Relaxed structures from a DFT study of the ligand transfer F* + AlCl(CH3)2 → CH3* + AlFCl(CH3), which hands CH3 to a top Al atom (originally bonded to 5 F) on α-AlF3(01-12) at its fivefold site

They can include metastable forms and reference structures, such as a clean host or a free molecule. Learned potentials proposed many of the starting structures, and made any amorphous part.

A slab (Al49C2ClF144H6), relaxed in r2SCAN+rVV10 with the first 56 atoms held:
202
Lattice="13.872 0 0 0.5614 13.8607 0 0 0 27.5" pbc="T T F"
F 6.68 0.451 6
F 13.616 0.451 6.001
F 3.353 3.916 6
F 10.285 3.914 6.001
F 6.958 7.379 6.001
F 13.898 7.383 6
F 3.633 10.847 6
F 10.57 10.849 6
F 1.965 0.369 7.363
F 8.901 0.369 7.363
F 3.991 1.794 7.396
F 10.927 1.794 7.397
F 5.574 3.834 7.363
F 12.509 3.834 7.362
F 0.663 5.26 7.395
F 7.6 5.259 7.396
F 2.246 7.3 7.363
F 9.181 7.299 7.362
F 4.272 8.725 7.396
F 11.207 8.725 7.395
F 5.854 10.765 7.363
F 12.791 10.765 7.363
F 0.944 12.19 7.396
F 7.88 12.19 7.396
Al 0.153 0.141 7.579
Al 7.089 0.141 7.579
Al 3.762 3.606 7.579
Al 10.697 3.606 7.58
Al 0.434 7.072 7.579
Al 7.37 7.071 7.579
Al 4.042 10.536 7.579
Al 10.978 10.537 7.579
Al 3.605 0.18 7.966
Al 10.541 0.18 7.967
Al 0.277 3.646 7.966
Al 7.214 3.645 7.967
Al 3.886 7.111 7.966
Al 10.822 7.111 7.965
Al 0.559 10.576 7.966
Al 7.494 10.576 7.966
F 6.93 1.913 8.076
F 13.866 1.913 8.076
F 2.002 3.298 8.083
F 8.938 3.297 8.086
F 3.603 5.378 8.076
F 10.539 5.378 8.075
F 5.611 6.763 8.085
F 12.546 6.763 8.082
F 7.211 8.843 8.075
F 14.147 8.843 8.077
F 2.283 10.227 8.084
F 9.219 10.228 8.083
F 3.883 12.308 8.076
F 10.819 12.308 8.077
F 5.891 13.693 8.084
F 12.827 13.693 8.084
F 4.143 3.334 9.421
F 11.077 3.338 9.423
F 7.751 6.804 9.418
F 4.421 10.271 9.423
F 11.354 10.274 9.424
F 1.094 13.73 9.417
F 8.029 13.737 9.424
F 0.79 6.823 9.467
F 3.291 0.607 9.615
F 10.225 0.608 9.614
F 6.904 4.069 9.617
F 13.827 4.074 9.608
F 3.578 7.532 9.615
F 10.532 7.54 9.616
F 7.179 11.003 9.614
F 14.118 10.98 9.62
F 5.457 0.601 10.877
F 12.391 0.601 10.874
F 0.668 2.01 10.858
F 7.606 2.018 10.884
F 2.131 4.051 10.874
F 9.071 4.067 10.888
F 4.29 5.472 10.873
F 11.217 5.48 10.878
F 5.741 7.528 10.867
F 7.884 8.951 10.876
F 2.408 10.991 10.871
F 9.341 11.001 10.876
F 4.555 12.413 10.88
F 11.488 12.417 10.877
F 12.685 7.53 10.956
F 0.946 8.936 10.955
Al 0.271 0.272 11.129
Al 7.208 0.278 11.14
Al 3.887 3.741 11.136
Al 10.822 3.744 11.139
Al 7.489 7.21 11.133
Al 4.157 10.669 11.14
Al 11.093 10.676 11.141
Al 0.564 7.196 11.237
Al 3.744 0.279 11.349
Al 10.677 0.282 11.348
Al 0.414 3.735 11.323
Al 7.355 3.748 11.352
Al 4.031 7.205 11.35
Al 10.961 7.215 11.351
Al 0.694 10.672 11.358
Al 7.63 10.678 11.35
F 3.496 2.043 11.615
F 10.428 2.046 11.614
F 5.602 3.417 11.617
F 12.538 3.406 11.608
F 7.102 5.509 11.614
F 14.041 5.474 11.634
F 2.295 6.854 11.611
F 9.204 6.885 11.59
F 3.778 8.969 11.613
F 10.7 8.981 11.612
F 5.877 10.355 11.611
F 12.807 10.363 11.617
F 7.38 12.442 11.614
F 14.315 12.443 11.602
F 2.55 13.82 11.61
F 9.486 13.82 11.614
F 6.902 0.743 12.879
F 13.836 0.748 12.867
F 3.566 4.208 12.875
F 10.547 4.206 12.885
F 7.186 7.675 12.865
F 3.853 11.148 12.873
F 10.777 11.155 12.874
F 0.333 7.563 12.999
F 4.143 0.012 13.068
F 11.063 0.008 13.069
F 0.789 3.416 13.051
F 7.758 3.475 13.069
F 4.438 6.917 13.06
F 11.306 6.933 13.062
F 1.097 10.446 13.066
F 8.016 10.409 13.071
F 2.121 0.648 14.389
F 9.051 0.64 14.44
F 11.205 2.146 14.384
F 4.288 2.153 14.408
F 5.743 4.118 14.388
F 0.918 5.516 14.439
F 7.903 5.61 14.414
F 2.438 7.544 14.417
F 9.326 7.591 14.392
F 4.556 9.079 14.356
F 11.477 9.094 14.398
F 6.003 11.04 14.429
F 12.933 11.077 14.405
F 1.242 12.54 14.404
F 8.147 12.545 14.415
Al 0.384 0.395 14.505
Al 7.305 0.419 14.529
Al 4.008 3.891 14.516
Al 10.907 3.879 14.542
Al 7.594 7.35 14.514
Al 4.26 10.809 14.521
Al 11.198 10.826 14.52
F 12.673 4.075 14.571
Al 0.592 3.807 14.831
Al 0.696 7.299 14.776
Al 3.883 0.401 14.905
Al 10.822 0.402 14.907
Al 7.495 3.87 14.907
Al 4.175 7.339 14.9
Al 11.084 7.344 14.883
Al 0.829 10.792 14.9
Al 7.767 10.794 14.916
F 12.831 6.985 15.037
F 5.679 0.098 15.113
F 12.628 0.092 15.082
F 0.262 2.045 15.134
F 7.173 2.069 15.123
F 2.369 3.531 15.085
F 9.288 3.534 15.109
F 10.752 5.527 15.116
F 5.977 7.001 15.066
F 0.478 9.044 15.053
F 7.457 8.994 15.128
F 2.64 10.481 15.101
F 9.569 10.501 15.095
F 4.131 12.465 15.126
F 11.061 12.473 15.141
F 3.867 5.518 15.154
F 3.56 0.844 16.477
F 10.571 0.855 16.488
F 0.388 4.105 16.547
F 7.183 4.28 16.486
F 4.009 7.813 16.484
F 10.775 7.761 16.467
F 0.546 11.239 16.478
F 7.487 11.218 16.498
Cl 1.105 7.017 17.035
H 11.679 5.929 17.644
Al 0.237 5.138 18.047
H 11.743 4.264 18.251
C 12.198 5.259 18.331
H 2.579 4.422 18.791
C 1.605 4.537 19.273
H 11.962 5.615 19.338
H 1.351 3.573 19.724
H 1.74 5.245 20.094

A slab (Al49C2ClF144H6), relaxed in r2SCAN+rVV10 with the first 56 atoms held:
202
Lattice="13.872 0 0 0.5614 13.8607 0 0 0 27.5" pbc="T T F"
F 6.68 0.451 6
F 13.616 0.451 6.001
F 3.353 3.916 6
F 10.285 3.914 6.001
F 6.958 7.379 6.001
F 13.898 7.383 6
F 3.633 10.847 6
F 10.57 10.849 6
F 1.965 0.369 7.363
F 8.901 0.369 7.363
F 3.991 1.794 7.396
F 10.927 1.794 7.397
F 5.574 3.834 7.363
F 12.509 3.834 7.362
F 0.663 5.26 7.395
F 7.6 5.259 7.396
F 2.246 7.3 7.363
F 9.181 7.299 7.362
F 4.272 8.725 7.396
F 11.207 8.725 7.395
F 5.854 10.765 7.363
F 12.791 10.765 7.363
F 0.944 12.19 7.396
F 7.88 12.19 7.396
Al 0.153 0.141 7.579
Al 7.089 0.141 7.579
Al 3.762 3.606 7.579
Al 10.697 3.606 7.58
Al 0.434 7.072 7.579
Al 7.37 7.071 7.579
Al 4.042 10.536 7.579
Al 10.978 10.537 7.579
Al 3.605 0.18 7.966
Al 10.541 0.18 7.967
Al 0.277 3.646 7.966
Al 7.214 3.645 7.967
Al 3.886 7.111 7.966
Al 10.822 7.111 7.965
Al 0.559 10.576 7.966
Al 7.494 10.576 7.966
F 6.93 1.913 8.076
F 13.866 1.913 8.076
F 2.002 3.298 8.083
F 8.938 3.297 8.086
F 3.603 5.378 8.076
F 10.539 5.378 8.075
F 5.611 6.763 8.085
F 12.546 6.763 8.082
F 7.211 8.843 8.075
F 14.147 8.843 8.077
F 2.283 10.227 8.084
F 9.219 10.228 8.083
F 3.883 12.308 8.076
F 10.819 12.308 8.077
F 5.891 13.693 8.084
F 12.827 13.693 8.084
F 4.136 3.341 9.424
F 11.078 3.334 9.422
F 0.817 6.803 9.416
F 4.418 10.273 9.425
F 11.36 10.266 9.421
F 1.09 13.736 9.425
F 8.029 13.734 9.418
F 7.73 6.828 9.467
F 3.287 0.604 9.614
F 10.229 0.601 9.616
F 6.903 4.062 9.617
F 13.837 4.069 9.615
F 3.595 7.537 9.619
F 10.503 7.545 9.605
F 7.181 10.979 9.618
F 14.114 11.002 9.614
F 12.679 7.532 10.848
F 5.452 0.603 10.873
F 12.391 0.595 10.88
F 0.665 2.017 10.886
F 7.606 2.01 10.876
F 2.127 4.066 10.883
F 9.07 4.055 10.88
F 4.276 5.483 10.883
F 11.229 5.476 10.868
F 0.947 8.949 10.88
F 2.405 10.999 10.874
F 9.348 10.989 10.869
F 4.551 12.415 10.882
F 11.491 12.406 10.888
F 5.75 7.535 10.961
F 7.887 8.939 10.954
Al 0.271 0.278 11.142
Al 7.205 0.276 11.133
Al 3.883 3.744 11.142
Al 10.818 3.738 11.137
Al 0.556 7.208 11.129
Al 4.158 10.675 11.143
Al 11.095 10.668 11.135
Al 7.501 7.197 11.236
Al 3.74 0.283 11.35
Al 10.967 7.208 11.315
Al 0.695 10.679 11.348
Al 10.676 0.276 11.352
Al 0.415 3.747 11.351
Al 7.352 3.737 11.355
Al 4.027 7.214 11.359
Al 7.629 10.675 11.355
F 3.486 2.045 11.612
F 10.432 2.039 11.617
F 5.595 3.411 11.61
F 12.535 3.418 11.611
F 7.105 5.484 11.627
F 14.033 5.512 11.611
F 2.264 6.889 11.599
F 9.242 6.858 11.613
F 3.762 8.98 11.613
F 10.72 8.966 11.613
F 5.872 10.361 11.619
F 12.814 10.35 11.61
F 7.375 12.443 11.592
F 14.315 12.44 11.618
F 2.547 13.818 11.613
F 9.485 13.813 11.609
F 6.896 0.729 12.869
F 13.833 0.743 12.881
F 3.572 4.204 12.878
F 10.521 4.207 12.873
F 14.104 7.673 12.867
F 3.834 11.146 12.876
F 10.788 11.11 12.882
F 11.406 6.957 13.035
F 7.291 7.574 12.993
F 4.124 0.012 13.07
F 7.74 3.443 13.069
F 0.792 3.478 13.076
F 4.369 6.936 13.072
F 1.081 10.407 13.071
F 8.04 10.47 13.063
F 11.63 13.852 13.069
F 2.109 0.642 14.422
F 9.056 0.638 14.403
F 4.26 2.148 14.411
F 11.216 2.133 14.379
F 5.722 4.105 14.431
F 12.655 4.101 14.446
F 0.933 5.612 14.405
F 7.906 5.558 14.425
F 2.39 7.581 14.406
F 9.406 7.601 14.44
F 4.534 9.094 14.415
F 12.932 11.03 14.4
F 5.988 11.087 14.406
F 1.208 12.542 14.43
F 8.168 12.548 14.436
Al 0.369 0.422 14.531
Al 7.307 0.415 14.519
Al 3.981 3.887 14.53
Al 10.916 3.861 14.523
Al 0.666 7.348 14.509
F 11.497 9.07 14.532
Al 4.253 10.824 14.524
Al 11.19 10.828 14.533
Al 7.638 7.304 14.771
Al 11.126 7.303 14.809
Al 3.878 0.404 14.912
Al 10.814 0.406 14.905
Al 0.557 3.864 14.918
Al 7.491 3.854 14.913
Al 4.159 7.334 14.906
Al 0.827 10.794 14.909
Al 7.749 10.804 14.899
F 5.908 6.995 15.04
F 7.408 9.056 15.007
F 5.675 0.086 15.087
F 12.614 0.095 15.101
F 7.178 2.049 15.115
F 0.239 2.068 15.142
F 2.348 3.55 15.097
F 9.303 3.528 15.097
F 3.821 5.526 15.132
F 10.783 5.543 15.066
F 12.899 7.015 15.093
F 0.509 8.988 15.12
F 2.62 10.495 15.103
F 9.574 10.487 15.111
F 4.107 12.469 15.135
F 11.071 12.466 15.143
F 3.592 0.828 16.494
F 10.526 0.845 16.482
F 7.201 4.166 16.519
F 0.265 4.312 16.495
F 10.911 7.61 16.531
F 3.841 7.753 16.485
F 0.5 11.183 16.493
F 7.483 11.2 16.494
Cl 7.962 7.111 17.054
H 9.807 4.395 17.457
H 11.534 4.815 17.637
C 10.523 4.999 18.023
Al 10.048 6.886 17.984
H 10.512 4.603 19.042
H 9.817 9.196 19.016
C 10.185 8.227 19.366
H 11.217 8.369 19.7
H 9.597 7.965 20.25

A slab (Al48CF143H3), relaxed in r2SCAN+rVV10 with the first 56 atoms held:
195
Lattice="13.872 0 0 0.5614 13.8607 0 0 0 27.5" pbc="T T F"
F 6.68 0.451 6
F 13.616 0.451 6.001
F 3.353 3.916 6
F 10.285 3.914 6.001
F 6.958 7.379 6.001
F 13.898 7.383 6
F 3.633 10.847 6
F 10.57 10.849 6
F 1.965 0.369 7.363
F 8.901 0.369 7.363
F 3.991 1.794 7.396
F 10.927 1.794 7.397
F 5.574 3.834 7.363
F 12.509 3.834 7.362
F 0.663 5.26 7.395
F 7.6 5.259 7.396
F 2.246 7.3 7.363
F 9.181 7.299 7.362
F 4.272 8.725 7.396
F 11.207 8.725 7.395
F 5.854 10.765 7.363
F 12.791 10.765 7.363
F 0.944 12.19 7.396
F 7.88 12.19 7.396
Al 0.153 0.141 7.579
Al 7.089 0.141 7.579
Al 3.762 3.606 7.579
Al 10.697 3.606 7.58
Al 0.434 7.072 7.579
Al 7.37 7.071 7.579
Al 4.042 10.536 7.579
Al 10.978 10.537 7.579
Al 3.605 0.18 7.966
Al 10.541 0.18 7.967
Al 0.277 3.646 7.966
Al 7.214 3.645 7.967
Al 3.886 7.111 7.966
Al 10.822 7.111 7.965
Al 0.559 10.576 7.966
Al 7.494 10.576 7.966
F 6.93 1.913 8.076
F 13.866 1.913 8.076
F 2.002 3.298 8.083
F 8.938 3.297 8.086
F 3.603 5.378 8.076
F 10.539 5.378 8.075
F 5.611 6.763 8.085
F 12.546 6.763 8.082
F 7.211 8.843 8.075
F 14.147 8.843 8.077
F 2.283 10.227 8.084
F 9.219 10.228 8.083
F 3.883 12.308 8.076
F 10.819 12.308 8.077
F 5.891 13.693 8.084
F 12.827 13.693 8.084
F 4.144 3.341 9.422
F 0.818 6.807 9.421
F 7.741 6.804 9.429
F 4.42 10.273 9.425
F 11.352 10.266 9.417
F 1.098 13.733 9.423
F 8.022 13.725 9.419
F 11.05 3.373 9.487
F 3.296 0.612 9.615
F 10.225 0.591 9.616
F 6.889 4.114 9.588
F 13.863 4.068 9.619
F 3.578 7.538 9.616
F 10.503 7.503 9.619
F 7.176 10.994 9.617
F 14.117 11.002 9.614
F 7.605 2.015 10.838
F 5.459 0.602 10.881
F 12.396 0.59 10.877
F 0.694 2.012 10.872
F 2.155 4.079 10.906
F 9.068 4.068 10.937
F 4.287 5.488 10.885
F 5.737 7.528 10.889
F 12.672 7.525 10.859
F 0.949 8.949 10.879
F 7.867 8.942 10.909
F 2.409 10.998 10.876
F 9.333 10.993 10.875
F 4.558 12.418 10.881
F 11.485 12.4 10.868
F 11.208 5.469 10.981
Al 0.273 0.282 11.141
Al 7.211 0.273 11.132
Al 3.892 3.746 11.138
Al 0.546 7.206 11.139
Al 7.488 7.203 11.145
Al 4.156 10.68 11.14
Al 11.092 10.667 11.133
Al 3.741 0.286 11.348
Al 7.356 3.748 11.259
Al 10.83 3.73 11.299
Al 10.683 0.267 11.355
Al 0.427 3.74 11.361
Al 4.018 7.219 11.352
Al 10.961 7.204 11.358
Al 0.692 10.678 11.35
Al 7.625 10.678 11.354
F 10.414 2.006 11.624
F 3.504 2.052 11.623
F 5.618 3.407 11.569
F 12.57 3.387 11.629
F 7.095 5.494 11.619
F 14.046 5.507 11.613
F 2.271 6.892 11.613
F 9.194 6.89 11.62
F 3.773 8.982 11.618
F 10.696 8.974 11.584
F 12.812 10.35 11.608
F 5.871 10.359 11.615
F 7.372 12.443 11.624
F 14.323 12.441 11.614
F 2.557 13.818 11.616
F 9.475 13.805 11.607
F 6.9 0.776 12.875
F 13.845 0.75 12.879
F 3.725 4.222 12.903
F 7.153 7.602 12.903
F 14.11 7.689 12.869
F 10.774 11.115 12.867
F 3.85 11.151 12.88
F 7.666 3.447 13
F 10.541 4.077 13.033
F 4.14 0.01 13.069
F 0.896 3.456 13.052
F 4.409 6.962 13.078
F 11.366 7.016 13.063
F 1.093 10.414 13.067
F 8.002 10.388 13.074
F 11.628 13.803 13.058
F 12.758 4.135 14.321
F 0.99 5.635 14.341
F 2.129 0.649 14.429
F 9.029 0.643 14.386
F 11.169 2.067 14.359
F 4.342 2.161 14.356
F 2.392 7.604 14.42
F 9.28 7.553 14.386
F 4.534 9.096 14.443
F 11.472 9.077 14.434
F 5.997 11.042 14.416
F 12.938 11.032 14.393
F 8.15 12.527 14.381
F 1.222 12.558 14.412
Al 0.369 0.439 14.534
Al 7.318 0.392 14.512
Al 0.641 7.35 14.518
Al 4.252 10.837 14.532
Al 11.192 10.806 14.518
Al 3.991 3.872 14.57
Al 7.566 7.366 14.559
Al 7.547 3.769 14.688
F 7.775 5.559 14.684
Al 3.89 0.416 14.893
Al 10.822 0.401 14.904
Al 0.561 3.894 14.883
F 5.793 4.076 14.853
Al 11.086 7.31 14.9
Al 4.128 7.356 14.914
Al 0.82 10.808 14.906
Al 7.765 10.797 14.911
Al 11.079 3.804 14.978
F 10.716 5.589 15.001
F 5.698 0.097 15.093
F 12.625 0.093 15.12
F 0.266 2.083 15.141
F 2.387 3.522 15.081
F 3.865 5.534 15.112
F 5.935 7.048 15.123
F 12.901 7.018 15.111
F 0.521 9.004 15.12
F 2.629 10.517 15.107
F 9.554 10.484 15.09
F 11.062 12.445 15.105
F 4.144 12.485 15.147
F 7.172 2.076 15.167
F 9.149 3.561 15.192
F 7.437 9.004 15.154
F 10.429 0.7 16.49
F 3.658 0.91 16.464
F 0.447 4.393 16.463
F 3.855 7.718 16.512
F 10.745 7.754 16.47
F 0.523 11.226 16.486
F 7.464 11.239 16.485
C 11.45 3.552 16.869
H 12.174 2.762 17.077
H 11.856 4.463 17.316
H 10.551 3.282 17.428
